Relaxed structures from a DFT study of an adlayer of CH3C on Hf/N-terminated HfN(100)

They can include metastable forms and reference structures, such as a clean host or a free molecule. Learned potentials proposed many of the starting structures, and made any amorphous part.

A slab (C2H3Hf40N40), relaxed in rev-vdW-DF2 with the first 40 atoms held:
85
Lattice="10.1277 0 0 0 10.1277 0 0 0 22.5" pbc="T T F"
N 0.01 0 6
Hf 5.074 0 6
N 3.048 1.013 6
Hf 8.112 1.013 6
Hf 1.023 2.026 6
N 6.087 2.026 6
Hf 4.061 3.038 6
N 9.125 3.038 6
N 2.035 4.051 6
Hf 7.099 4.051 6
Hf 0.01 5.064 6
N 5.074 5.064 6
Hf 3.048 6.077 6
N 8.112 6.077 6
N 1.023 7.089 6
Hf 6.087 7.089 6
N 4.061 8.102 6
Hf 9.125 8.102 6
Hf 2.035 9.115 6
N 7.099 9.115 6
Hf 0.01 0 8.265
N 5.074 0 8.265
Hf 3.048 1.013 8.265
N 8.112 1.013 8.265
N 1.023 2.026 8.265
Hf 6.087 2.026 8.265
N 4.061 3.038 8.265
Hf 9.125 3.038 8.265
Hf 2.035 4.051 8.265
N 7.099 4.051 8.265
N 0.01 5.064 8.265
Hf 5.074 5.064 8.265
N 3.048 6.077 8.265
Hf 8.112 6.077 8.265
Hf 1.023 7.089 8.265
N 6.087 7.089 8.265
Hf 4.061 8.102 8.265
N 9.125 8.102 8.265
N 2.035 9.115 8.265
Hf 7.099 9.115 8.265
Hf 5.079 0.006 10.52
Hf 8.112 1.025 10.509
Hf 1.019 2.031 10.518
Hf 4.066 3.033 10.53
Hf 0.004 5.056 10.532
N 5.075 5.056 10.548
Hf 3.048 6.081 10.533
N 1.022 7.093 10.547
Hf 6.085 7.082 10.533
N 4.059 8.11 10.543
Hf 9.121 8.098 10.52
Hf 2.041 9.119 10.52
N 3.046 1.01 10.56
N 6.086 2.027 10.591
N 9.127 3.037 10.591
Hf 7.108 4.024 10.559
N 2.036 4.053 10.558
N 8.111 6.068 10.551
N 7.102 9.121 10.551
N 0.01 10.126 10.555
Hf 3.04 1.014 12.715
Hf 2.031 4.056 12.711
Hf 4.995 5.123 12.693
Hf 8.14 6.158 12.694
Hf 1.04 7.089 12.706
Hf 4.059 8.113 12.703
Hf 7.097 9.105 12.696
Hf 0.016 10.105 12.703
N 8.133 0.949 12.751
Hf 6.091 1.986 12.817
Hf 9.149 3.001 12.817
N 4.069 3.05 12.841
N 7.071 4.128 12.763
N 10.119 5.065 12.842
N 2.041 9.121 12.85
N 5.076 0.006 12.857
N 1.021 2.022 12.858
N 3.03 6.087 12.878
N 6.084 7.092 12.859
N 9.135 8.113 12.857
C 7.306 3.442 14.075
C 7.016 4.299 15.291
H 5.958 4.646 15.371
H 7.647 5.217 15.372
H 7.211 3.723 16.21

A slab (C2H3Hf40N40), relaxed in rev-vdW-DF2 with the first 40 atoms held:
85
Lattice="10.1277 0 0 0 10.1277 0 0 0 22.5" pbc="T T F"
N 0.01 0 6
Hf 5.074 0 6
N 3.048 1.013 6
Hf 8.112 1.013 6
Hf 1.023 2.026 6
N 6.087 2.026 6
Hf 4.061 3.038 6
N 9.125 3.038 6
N 2.035 4.051 6
Hf 7.099 4.051 6
Hf 0.01 5.064 6
N 5.074 5.064 6
Hf 3.048 6.077 6
N 8.112 6.077 6
N 1.023 7.089 6
Hf 6.087 7.089 6
N 4.061 8.102 6
Hf 9.125 8.102 6
Hf 2.035 9.115 6
N 7.099 9.115 6
Hf 0.01 0 8.265
N 5.074 0 8.265
Hf 3.048 1.013 8.265
N 8.112 1.013 8.265
N 1.023 2.026 8.265
Hf 6.087 2.026 8.265
N 4.061 3.038 8.265
Hf 9.125 3.038 8.265
Hf 2.035 4.051 8.265
N 7.099 4.051 8.265
N 0.01 5.064 8.265
Hf 5.074 5.064 8.265
N 3.048 6.077 8.265
Hf 8.112 6.077 8.265
Hf 1.023 7.089 8.265
N 6.087 7.089 8.265
Hf 4.061 8.102 8.265
N 9.125 8.102 8.265
N 2.035 9.115 8.265
Hf 7.099 9.115 8.265
Hf 8.1 1.012 10.509
Hf 1.027 2.021 10.52
Hf 4.069 3.032 10.532
Hf 7.094 4.047 10.518
N 2.032 4.05 10.546
Hf 0.006 5.069 10.52
Hf 3.044 6.076 10.533
N 1.015 7.087 10.543
Hf 6.092 7.095 10.53
N 4.069 8.103 10.548
Hf 9.119 8.107 10.52
Hf 2.043 9.113 10.533
N 0.004 0.002 10.551
Hf 5.101 0.008 10.559
N 3.057 1.012 10.551
N 6.088 2.028 10.591
N 9.127 3.039 10.555
N 5.072 5.065 10.558
N 8.115 6.075 10.56
N 7.098 9.115 10.591
Hf 2.967 1.041 12.694
Hf 9.148 3.045 12.703
Hf 2.036 4.068 12.706
Hf 5.069 5.059 12.711
Hf 8.111 6.069 12.715
Hf 1.012 7.087 12.703
Hf 4.002 8.023 12.693
Hf 0.02 10.125 12.696
N 8.176 1.034 12.751
Hf 6.124 2.05 12.817
N 4.06 3.019 12.842
N 0.004 5.069 12.85
N 6.075 7.097 12.841
Hf 7.139 9.12 12.817
N 4.998 10.099 12.763
N 1.012 2.035 12.857
N 7.103 4.049 12.858
N 3.039 6.058 12.879
N 9.119 8.104 12.857
N 2.033 9.112 12.859
C 5.682 0.207 14.075
C 4.827 10.04 15.291
H 3.91 0.544 15.378
H 4.479 8.981 15.365
H 5.405 0.1 16.209

A slab (C2H3Hf40N40), relaxed in rev-vdW-DF2 with the first 40 atoms held:
85
Lattice="10.1277 0 0 0 10.1277 0 0 0 22.5" pbc="T T F"
N 0.01 0 6
Hf 5.074 0 6
N 3.048 1.013 6
Hf 8.112 1.013 6
Hf 1.023 2.026 6
N 6.087 2.026 6
Hf 4.061 3.038 6
N 9.125 3.038 6
N 2.035 4.051 6
Hf 7.099 4.051 6
Hf 0.01 5.064 6
N 5.074 5.064 6
Hf 3.048 6.077 6
N 8.112 6.077 6
N 1.023 7.089 6
Hf 6.087 7.089 6
N 4.061 8.102 6
Hf 9.125 8.102 6
Hf 2.035 9.115 6
N 7.099 9.115 6
Hf 0.01 0 8.265
N 5.074 0 8.265
Hf 3.048 1.013 8.265
N 8.112 1.013 8.265
N 1.023 2.026 8.265
Hf 6.087 2.026 8.265
N 4.061 3.038 8.265
Hf 9.125 3.038 8.265
Hf 2.035 4.051 8.265
N 7.099 4.051 8.265
N 0.01 5.064 8.265
Hf 5.074 5.064 8.265
N 3.048 6.077 8.265
Hf 8.112 6.077 8.265
Hf 1.023 7.089 8.265
N 6.087 7.089 8.265
Hf 4.061 8.102 8.265
N 9.125 8.102 8.265
N 2.035 9.115 8.265
Hf 7.099 9.115 8.265
Hf 5.061 -0.001 10.509
Hf 8.116 1.009 10.52
Hf 1.03 2.019 10.532
Hf 4.056 3.035 10.518
N 9.121 3.038 10.546
Hf 7.095 4.056 10.52
Hf 0.006 5.064 10.533
Hf 3.054 6.082 10.53
N 8.104 6.075 10.543
N 1.031 7.091 10.548
Hf 6.08 7.094 10.52
Hf 9.133 8.101 10.533
N 0.019 -0.001 10.55
N 3.05 1.015 10.591
N 6.089 2.026 10.555
N 2.033 4.052 10.558
N 5.076 5.062 10.56
N 4.059 8.102 10.592
Hf 2.062 9.123 10.559
N 7.093 9.117 10.55
Hf 10.056 0.028 12.694
Hf 6.109 2.032 12.702
Hf 9.125 3.056 12.706
Hf 2.031 4.046 12.711
Hf 5.072 5.056 12.714
Hf 8.101 6.075 12.703
Hf 0.963 7.011 12.693
Hf 7.109 9.113 12.696
N 5.138 0.021 12.751
Hf 3.087 1.037 12.815
N 1.022 2.007 12.842
N 7.093 4.057 12.85
N 3.037 6.084 12.841
Hf 4.1 8.106 12.819
N 1.959 9.087 12.763
N 8.102 1.023 12.857
N 4.064 3.036 12.858
N 0 5.045 12.879
N 6.08 7.091 12.857
N 9.122 8.099 12.859
C 2.644 9.322 14.075
C 1.784 9.045 15.291
H 1.424 7.991 15.374
H 0.874 9.687 15.369
H 2.364 9.238 16.207

A slab (C4H6Hf40N40), relaxed in rev-vdW-DF2 with the first 40 atoms held:
90
Lattice="10.1277 0 0 0 10.1277 0 0 0 22.5" pbc="T T F"
N 0.01 0 6
Hf 5.074 0 6
N 3.048 1.013 6
Hf 8.112 1.013 6
Hf 1.023 2.026 6
N 6.087 2.026 6
Hf 4.061 3.038 6
N 9.125 3.038 6
N 2.035 4.051 6
Hf 7.099 4.051 6
Hf 0.01 5.064 6
N 5.074 5.064 6
Hf 3.048 6.077 6
N 8.112 6.077 6
N 1.023 7.089 6
Hf 6.087 7.089 6
N 4.061 8.102 6
Hf 9.125 8.102 6
Hf 2.035 9.115 6
N 7.099 9.115 6
Hf 0.01 0 8.265
N 5.074 0 8.265
Hf 3.048 1.013 8.265
N 8.112 1.013 8.265
N 1.023 2.026 8.265
Hf 6.087 2.026 8.265
N 4.061 3.038 8.265
Hf 9.125 3.038 8.265
Hf 2.035 4.051 8.265
N 7.099 4.051 8.265
N 0.01 5.064 8.265
Hf 5.074 5.064 8.265
N 3.048 6.077 8.265
Hf 8.112 6.077 8.265
Hf 1.023 7.089 8.265
N 6.087 7.089 8.265
Hf 4.061 8.102 8.265
N 9.125 8.102 8.265
N 2.035 9.115 8.265
Hf 7.099 9.115 8.265
N 3.051 1.014 10.543
Hf 8.124 1.008 10.517
Hf 1.012 2.03 10.517
N 6.084 2.024 10.543
Hf 4.052 3.045 10.516
Hf 7.104 4.046 10.498
N 5.074 5.06 10.544
Hf 3.033 6.08 10.52
Hf 6.102 7.086 10.52
N 4.061 8.106 10.544
Hf 2.031 9.12 10.498
Hf 5.083 10.121 10.516
N 0.014 0.001 10.582
N 9.121 3.038 10.582
N 2.027 4.051 10.561
Hf 10.113 5.069 10.572
N 8.111 6.069 10.598
N 1.024 7.097 10.598
Hf 9.15 8.097 10.572
N 7.108 9.115 10.561
Hf 3.074 1.009 12.691
Hf 6.061 2.03 12.691
Hf 2.107 4.021 12.703
Hf 5.043 5.062 12.688
Hf 4.093 8.103 12.688
Hf 7.029 9.145 12.703
Hf 0.052 0.035 12.8
N 8.107 0.996 12.847
N 1.028 2.042 12.847
Hf 9.084 3.003 12.8
N 7.022 4.015 12.755
N 0.084 5.096 12.769
Hf 8.014 5.972 12.82
Hf 1.121 7.194 12.821
N 9.051 8.07 12.769
N 2.113 9.151 12.755
N 5.072 0.004 12.863
N 4.064 3.034 12.863
N 3.044 6.088 12.865
N 6.091 7.078 12.865
C 9.519 4.83 14.072
C 9.743 8.337 14.071
H 1.161 4.336 15.316
C 0.256 4.993 15.304
C 8.877 8.18 15.303
H 7.971 8.836 15.31
H 0.619 6.033 15.465
H 8.513 7.14 15.467
H 9.811 4.711 16.202
H 9.447 8.466 16.201

A slab (C4H6Hf40N40), relaxed in rev-vdW-DF2 with the first 40 atoms held:
90
Lattice="10.1277 0 0 0 10.1277 0 0 0 22.5" pbc="T T F"
N 0.01 0 6
Hf 5.074 0 6
N 3.048 1.013 6
Hf 8.112 1.013 6
Hf 1.023 2.026 6
N 6.087 2.026 6
Hf 4.061 3.038 6
N 9.125 3.038 6
N 2.035 4.051 6
Hf 7.099 4.051 6
Hf 0.01 5.064 6
N 5.074 5.064 6
Hf 3.048 6.077 6
N 8.112 6.077 6
N 1.023 7.089 6
Hf 6.087 7.089 6
N 4.061 8.102 6
Hf 9.125 8.102 6
Hf 2.035 9.115 6
N 7.099 9.115 6
Hf 0.01 0 8.265
N 5.074 0 8.265
Hf 3.048 1.013 8.265
N 8.112 1.013 8.265
N 1.023 2.026 8.265
Hf 6.087 2.026 8.265
N 4.061 3.038 8.265
Hf 9.125 3.038 8.265
Hf 2.035 4.051 8.265
N 7.099 4.051 8.265
N 0.01 5.064 8.265
Hf 5.074 5.064 8.265
N 3.048 6.077 8.265
Hf 8.112 6.077 8.265
Hf 1.023 7.089 8.265
N 6.087 7.089 8.265
Hf 4.061 8.102 8.265
N 9.125 8.102 8.265
N 2.035 9.115 8.265
Hf 7.099 9.115 8.265
Hf 8.112 1.009 10.531
Hf 1.038 1.991 10.546
Hf 4.052 3.026 10.526
N 9.134 3.032 10.542
Hf 7.1 4.054 10.542
Hf 0.007 5.051 10.521
Hf 3.05 6.079 10.506
N 8.113 6.087 10.54
Hf 6.084 7.097 10.52
Hf 9.128 8.111 10.508
Hf 2.045 9.125 10.494
Hf 5.042 10.125 10.542
N 0.014 0.002 10.584
N 3.051 1.013 10.623
N 6.079 2.022 10.555
N 2.031 4.046 10.562
N 5.072 5.068 10.553
N 1.021 7.09 10.555
N 4.063 8.1 10.585
N 7.094 9.113 10.561
N 5.154 0.026 12.747
N 0.985 2.099 12.746
Hf 6.124 2.106 12.691
Hf 9.052 3.096 12.694
Hf 2.069 4.127 12.695
Hf 5.095 5.071 12.707
Hf 8.11 6.069 12.699
Hf 1 7.074 12.692
N 2.009 9.056 12.693
Hf 7.17 9.084 12.706
N 8.118 1.024 12.835
N 4.05 3.029 12.828
N 0.017 5.059 12.849
N 6.09 7.111 12.828
Hf 4.022 8.067 12.804
Hf 0.023 10.088 12.799
N 7.088 4.082 12.913
N 3.051 6.083 12.867
N 9.135 8.098 12.864
Hf 3.032 0.964 12.953
C 1.162 1.454 14.098
C 4.544 9.857 14.098
H 9.693 2.529 15.229
C 0.658 2.273 15.27
H 6.383 9.342 15.262
C 5.489 10.021 15.271
H 5.89 0.923 15.411
H 1.192 3.234 15.44
H 0.775 1.692 16.199
H 4.96 9.771 16.204

A slab (C4H6Hf40N40), relaxed in rev-vdW-DF2 with the first 40 atoms held:
90
Lattice="10.1277 0 0 0 10.1277 0 0 0 22.5" pbc="T T F"
N 0.01 0 6
Hf 5.074 0 6
N 3.048 1.013 6
Hf 8.112 1.013 6
Hf 1.023 2.026 6
N 6.087 2.026 6
Hf 4.061 3.038 6
N 9.125 3.038 6
N 2.035 4.051 6
Hf 7.099 4.051 6
Hf 0.01 5.064 6
N 5.074 5.064 6
Hf 3.048 6.077 6
N 8.112 6.077 6
N 1.023 7.089 6
Hf 6.087 7.089 6
N 4.061 8.102 6
Hf 9.125 8.102 6
Hf 2.035 9.115 6
N 7.099 9.115 6
Hf 0.01 0 8.265
N 5.074 0 8.265
Hf 3.048 1.013 8.265
N 8.112 1.013 8.265
N 1.023 2.026 8.265
Hf 6.087 2.026 8.265
N 4.061 3.038 8.265
Hf 9.125 3.038 8.265
Hf 2.035 4.051 8.265
N 7.099 4.051 8.265
N 0.01 5.064 8.265
Hf 5.074 5.064 8.265
N 3.048 6.077 8.265
Hf 8.112 6.077 8.265
Hf 1.023 7.089 8.265
N 6.087 7.089 8.265
Hf 4.061 8.102 8.265
N 9.125 8.102 8.265
N 2.035 9.115 8.265
Hf 7.099 9.115 8.265
Hf 8.098 1.01 10.52
Hf 1.027 2.029 10.509
Hf 4.054 3.034 10.529
N 9.134 3.035 10.546
N 2.028 4.054 10.547
Hf 7.106 4.056 10.529
Hf 0.006 5.06 10.509
Hf 3.063 6.079 10.52
N 1.019 7.089 10.55
Hf 9.113 8.101 10.49
Hf 2.048 9.117 10.49
N 0.014 0 10.55
N 3.052 1.011 10.575
N 6.078 2.026 10.551
N 5.083 5.064 10.551
N 8.109 6.078 10.575
Hf 6.101 7.111 10.575
N 4.057 8.1 10.602
N 7.104 9.117 10.603
Hf 5.06 10.106 10.575
Hf 0.027 0.015 12.682
Hf 6.142 2.093 12.693
Hf 9.138 3.034 12.703
Hf 2.023 4.055 12.703
Hf 5.02 4.997 12.694
Hf 1.007 7.075 12.682
N 9.196 8.12 12.739
N 1.965 9.098 12.739
N 5.155 0.024 12.777
Hf 3.009 1.03 12.795
Hf 8.153 6.059 12.794
N 6.007 7.066 12.777
Hf 3.929 8.117 12.824
Hf 7.232 9.099 12.825
N 8.124 1.011 12.865
N 1.024 2.031 12.857
N 4.066 3.013 12.862
N 7.096 4.077 12.863
N 0.01 5.059 12.857
N 3.037 6.079 12.865
C 6.724 7.29 14.073
C 4.437 9.924 14.074
C 5.206 0.209 15.311
H 5.531 1.278 15.306
H 5.648 5.796 15.303
C 5.958 6.871 15.309
H 5.035 7.466 15.49
H 6.119 9.728 15.495
H 4.566 0.1 16.202
H 6.593 6.985 16.201

A slab (C4H6Hf40N40), relaxed in rev-vdW-DF2 with the first 40 atoms held:
90
Lattice="10.1277 0 0 0 10.1277 0 0 0 22.5" pbc="T T F"
N 0.01 0 6
Hf 5.074 0 6
N 3.048 1.013 6
Hf 8.112 1.013 6
Hf 1.023 2.026 6
N 6.087 2.026 6
Hf 4.061 3.038 6
N 9.125 3.038 6
N 2.035 4.051 6
Hf 7.099 4.051 6
Hf 0.01 5.064 6
N 5.074 5.064 6
Hf 3.048 6.077 6
N 8.112 6.077 6
N 1.023 7.089 6
Hf 6.087 7.089 6
N 4.061 8.102 6
Hf 9.125 8.102 6
Hf 2.035 9.115 6
N 7.099 9.115 6
Hf 0.01 0 8.265
N 5.074 0 8.265
Hf 3.048 1.013 8.265
N 8.112 1.013 8.265
N 1.023 2.026 8.265
Hf 6.087 2.026 8.265
N 4.061 3.038 8.265
Hf 9.125 3.038 8.265
Hf 2.035 4.051 8.265
N 7.099 4.051 8.265
N 0.01 5.064 8.265
Hf 5.074 5.064 8.265
N 3.048 6.077 8.265
Hf 8.112 6.077 8.265
Hf 1.023 7.089 8.265
N 6.087 7.089 8.265
Hf 4.061 8.102 8.265
N 9.125 8.102 8.265
N 2.035 9.115 8.265
Hf 7.099 9.115 8.265
Hf 8.102 1.024 10.524
Hf 1.023 2.021 10.521
Hf 4.061 3.039 10.533
N 9.125 3.038 10.533
Hf 7.099 4.056 10.521
Hf 0.02 5.053 10.524
Hf 3.081 6.09 10.539
N 8.11 6.081 10.548
Hf 6.069 7.095 10.508
Hf 9.125 8.102 10.515
Hf 2.053 9.109 10.508
N 0.012 10.124 10.548
Hf 5.041 10.115 10.539
N 3.049 1.012 10.589
N 6.082 2.025 10.556
N 2.04 4.052 10.556
N 5.074 5.064 10.59
N 1.03 7.085 10.555
N 4.061 8.102 10.632
N 7.093 9.12 10.555
N 5.144 0.044 12.739
Hf 10.125 0.016 12.695
Hf 6.141 2.101 12.705
Hf 9.125 3.038 12.694
Hf 1.981 3.975 12.705
N 2.978 6.032 12.739
Hf 8.125 6.061 12.695
Hf 0.938 7.114 12.686
Hf 7.185 9.09 12.686
Hf 3.005 0.989 12.805
N 4.061 3.038 12.825
Hf 5.117 5.088 12.806
N 6.133 7.126 12.756
N 1.99 9.078 12.756
N 8.106 1.017 12.854
N 1.016 2.003 12.883
N 7.106 4.073 12.883
N 0.017 5.059 12.855
N 9.125 8.102 12.869
Hf 4.061 8.103 12.968
C 3.604 6.216 14.099
C 4.517 9.989 14.099
H 5.556 1.504 15.204
H 2.566 4.575 15.204
C 5.335 0.402 15.257
C 2.785 5.677 15.256
H 1.807 6.179 15.418
H 6.313 10.026 15.421
H 4.768 0.282 16.193
H 3.351 5.799 16.192

A slab (C6H9Hf40N40), relaxed in rev-vdW-DF2 with the first 40 atoms held:
95
Lattice="10.1277 0 0 0 10.1277 0 0 0 22.5" pbc="T T F"
N 0.01 0 6
Hf 5.074 0 6
N 3.048 1.013 6
Hf 8.112 1.013 6
Hf 1.023 2.026 6
N 6.087 2.026 6
Hf 4.061 3.038 6
N 9.125 3.038 6
N 2.035 4.051 6
Hf 7.099 4.051 6
Hf 0.01 5.064 6
N 5.074 5.064 6
Hf 3.048 6.077 6
N 8.112 6.077 6
N 1.023 7.089 6
Hf 6.087 7.089 6
N 4.061 8.102 6
Hf 9.125 8.102 6
Hf 2.035 9.115 6
N 7.099 9.115 6
Hf 0.01 0 8.265
N 5.074 0 8.265
Hf 3.048 1.013 8.265
N 8.112 1.013 8.265
N 1.023 2.026 8.265
Hf 6.087 2.026 8.265
N 4.061 3.038 8.265
Hf 9.125 3.038 8.265
Hf 2.035 4.051 8.265
N 7.099 4.051 8.265
N 0.01 5.064 8.265
Hf 5.074 5.064 8.265
N 3.048 6.077 8.265
Hf 8.112 6.077 8.265
Hf 1.023 7.089 8.265
N 6.087 7.089 8.265
Hf 4.061 8.102 8.265
N 9.125 8.102 8.265
N 2.035 9.115 8.265
Hf 7.099 9.115 8.265
N 3.045 1.022 10.538
Hf 8.118 1.009 10.511
Hf 1.013 2.028 10.506
N 6.084 2.037 10.54
Hf 4.063 3.051 10.499
Hf 7.108 4.057 10.48
Hf 3.039 6.08 10.515
Hf 6.114 7.062 10.546
N 4.057 8.104 10.548
Hf 2.026 9.122 10.495
Hf 5.082 10.123 10.524
N 0.008 0.003 10.573
N 9.126 3.041 10.582
N 2.035 4.047 10.578
N 5.074 5.069 10.575
Hf 10.106 5.073 10.555
N 8.112 6.068 10.629
N 1.02 7.093 10.595
Hf 9.136 8.089 10.581
N 7.111 9.106 10.552
Hf 3.073 1.027 12.684
Hf 6.059 2.029 12.68
Hf 2.083 4.027 12.718
N 7.069 3.99 12.683
Hf 4.021 8.156 12.686
Hf 7.034 9.243 12.674
Hf 0.066 0.009 12.783
N 1.029 2.034 12.826
Hf 9.095 2.981 12.798
Hf 5.06 5.023 12.778
N 0.076 5.107 12.771
N 3.059 6.096 12.839
Hf 1.117 7.177 12.802
N 6.062 7.164 12.755
N 8.992 8.096 12.793
N 2.101 9.171 12.763
N 5.055 0.018 12.882
N 8.116 1.011 12.87
N 4.057 3.046 12.864
Hf 8.053 5.932 12.983
C 9.602 4.723 14.112
C 6.189 6.491 14.102
C 9.765 8.255 14.057
H 4.496 7.475 15.17
H 1.334 4.311 15.278
C 0.389 4.917 15.3
C 5.597 7.264 15.262
C 8.994 8.306 15.357
H 8.177 9.066 15.365
H 0.699 5.974 15.459
H 6.081 8.239 15.479
H 8.53 7.34 15.644
H 10.001 4.591 16.218
H 5.681 6.666 16.183
H 9.677 8.598 16.171

A slab (C6H9Hf40N40), relaxed in rev-vdW-DF2 with the first 40 atoms held:
95
Lattice="10.1277 0 0 0 10.1277 0 0 0 22.5" pbc="T T F"
N 0.01 0 6
Hf 5.074 0 6
N 3.048 1.013 6
Hf 8.112 1.013 6
Hf 1.023 2.026 6
N 6.087 2.026 6
Hf 4.061 3.038 6
N 9.125 3.038 6
N 2.035 4.051 6
Hf 7.099 4.051 6
Hf 0.01 5.064 6
N 5.074 5.064 6
Hf 3.048 6.077 6
N 8.112 6.077 6
N 1.023 7.089 6
Hf 6.087 7.089 6
N 4.061 8.102 6
Hf 9.125 8.102 6
Hf 2.035 9.115 6
N 7.099 9.115 6
Hf 0.01 0 8.265
N 5.074 0 8.265
Hf 3.048 1.013 8.265
N 8.112 1.013 8.265
N 1.023 2.026 8.265
Hf 6.087 2.026 8.265
N 4.061 3.038 8.265
Hf 9.125 3.038 8.265
Hf 2.035 4.051 8.265
N 7.099 4.051 8.265
N 0.01 5.064 8.265
Hf 5.074 5.064 8.265
N 3.048 6.077 8.265
Hf 8.112 6.077 8.265
Hf 1.023 7.089 8.265
N 6.087 7.089 8.265
Hf 4.061 8.102 8.265
N 9.125 8.102 8.265
N 2.035 9.115 8.265
Hf 7.099 9.115 8.265
N 0.011 0.006 10.546
N 3.052 1.038 10.544
Hf 8.114 1.014 10.513
Hf 1.024 2.045 10.5
Hf 4.054 3.082 10.522
Hf 7.095 4.066 10.506
Hf 0 5.058 10.518
Hf 3.054 6.06 10.514
Hf 6.097 7.05 10.543
N 4.073 8.088 10.541
Hf 9.117 8.088 10.515
Hf 2.045 9.123 10.544
N 7.103 9.104 10.547
Hf 5.078 10.124 10.523
N 6.081 2.032 10.551
N 9.123 3.035 10.608
N 2.035 4.054 10.624
N 5.073 5.066 10.628
N 8.114 6.081 10.61
N 1.022 7.089 10.552
Hf 0.024 0.01 12.695
Hf 3.037 0.933 12.687
Hf 6.138 1.975 12.677
N 4.061 2.986 12.739
N 7.062 3.991 12.713
N 0.091 5.204 12.725
Hf 1.069 7.22 12.678
Hf 4.019 8.172 12.675
Hf 7.134 9.189 12.69
N 1.049 2.013 12.763
Hf 9.109 3 12.832
N 3.045 6.133 12.751
N 6.09 7.157 12.757
N 9.11 8.094 12.825
N 5.089 0.006 12.856
N 8.14 1.022 12.89
Hf 1.986 4.026 12.875
Hf 8.108 5.99 12.875
N 2.029 9.144 12.931
Hf 5.052 5.068 12.961
C 3.817 3.567 14.121
C 9.886 4.655 14.067
C 6.299 6.538 14.128
H 0.057 6.549 15.192
H 3.446 1.683 15.274
C 4.079 2.608 15.269
C 0.272 5.454 15.263
C 6.15 7.5 15.29
H 6.871 8.36 15.281
H 5.134 2.257 15.361
H 5.138 7.949 15.412
H 1.359 5.358 15.461
H 3.852 3.113 16.221
H 9.888 5.115 16.177
H 6.358 6.966 16.231

A slab (C6H9Hf40N40), relaxed in rev-vdW-DF2 with the first 40 atoms held:
95
Lattice="10.1277 0 0 0 10.1277 0 0 0 22.5" pbc="T T F"
N 0.01 0 6
Hf 5.074 0 6
N 3.048 1.013 6
Hf 8.112 1.013 6
Hf 1.023 2.026 6
N 6.087 2.026 6
Hf 4.061 3.038 6
N 9.125 3.038 6
N 2.035 4.051 6
Hf 7.099 4.051 6
Hf 0.01 5.064 6
N 5.074 5.064 6
Hf 3.048 6.077 6
N 8.112 6.077 6
N 1.023 7.089 6
Hf 6.087 7.089 6
N 4.061 8.102 6
Hf 9.125 8.102 6
Hf 2.035 9.115 6
N 7.099 9.115 6
Hf 0.01 0 8.265
N 5.074 0 8.265
Hf 3.048 1.013 8.265
N 8.112 1.013 8.265
N 1.023 2.026 8.265
Hf 6.087 2.026 8.265
N 4.061 3.038 8.265
Hf 9.125 3.038 8.265
Hf 2.035 4.051 8.265
N 7.099 4.051 8.265
N 0.01 5.064 8.265
Hf 5.074 5.064 8.265
N 3.048 6.077 8.265
Hf 8.112 6.077 8.265
Hf 1.023 7.089 8.265
N 6.087 7.089 8.265
Hf 4.061 8.102 8.265
N 9.125 8.102 8.265
N 2.035 9.115 8.265
Hf 7.099 9.115 8.265
Hf 8.125 1.009 10.51
Hf 1.033 2.048 10.545
N 6.078 2.031 10.539
Hf 4.043 3.041 10.482
Hf 7.1 4.054 10.486
N 5.068 5.062 10.546
Hf 3.029 6.074 10.507
Hf 6.097 7.096 10.514
N 4.059 8.101 10.547
Hf 2.039 9.126 10.494
N 7.111 9.117 10.544
Hf 5.08 10.123 10.51
N 0.013 -0.001 10.588
N 3.047 1.02 10.572
N 9.119 3.04 10.592
N 2.039 4.053 10.62
Hf 10.124 5.059 10.586
N 8.114 6.074 10.588
N 1.024 7.099 10.607
Hf 9.148 8.096 10.557
N 0.937 2.026 12.75
Hf 6.066 2.027 12.672
N 4.11 3.064 12.727
Hf 5.07 5.085 12.677
Hf 4.092 8.104 12.691
Hf 7.009 9.148 12.685
N 2.105 9.157 12.749
Hf 3.1 0.992 12.787
Hf 8.983 3.04 12.8
Hf 2.137 4.013 12.849
N 7.009 4.031 12.754
N 0.09 5.111 12.778
Hf 8.027 5.998 12.807
Hf 1.127 7.186 12.821
N 9.028 8.083 12.758
Hf 0.015 10.104 12.795
N 5.065 0.01 12.885
N 8.1 0.997 12.854
N 3.053 6.077 12.877
N 6.091 7.091 12.865
C 1.654 2.146 14.072
C 9.52 4.81 14.071
C 9.735 8.27 14.061
H 0.463 0.723 15.314
C 0.818 1.781 15.289
C 0.172 5.109 15.333
C 8.856 8.217 15.293
H 7.993 8.928 15.266
H 10.047 2.423 15.424
H 1.091 4.489 15.445
H 0.488 6.172 15.413
H 8.429 7.213 15.506
H 1.43 1.893 16.198
H 9.675 4.895 16.216
H 9.44 8.505 16.183
